Relaxed surfaces of NiGeK (P4/nmm)

Miller indices refer to the conventional cell with roughly a = 4.1 Å, c = 9.7 Å. A slab's termination, or an adsorbate's site, needn't be the most stable one. Unless it was free, the lattice is the bulk crystal's, which may come from another functional.

A (001) slab (4 Ge, 4 K and 4 Ni atoms), relaxed in r2SCAN+rVV10:
12
Lattice="4.2396 0 0 0 4.2396 0 0 0 28.1849" pbc="T T F"
K 3.18 3.18 7.679
Ge 1.06 1.06 9.314
Ni 3.18 1.06 10.313
Ni 1.06 3.18 10.313
Ge 3.18 3.18 11.33
K 1.06 1.06 12.876
K 3.18 3.18 15.309
Ge 1.06 1.06 16.855
Ni 3.18 1.06 17.872
Ni 1.06 3.18 17.872
Ge 3.18 3.18 18.871
K 1.06 1.06 20.505
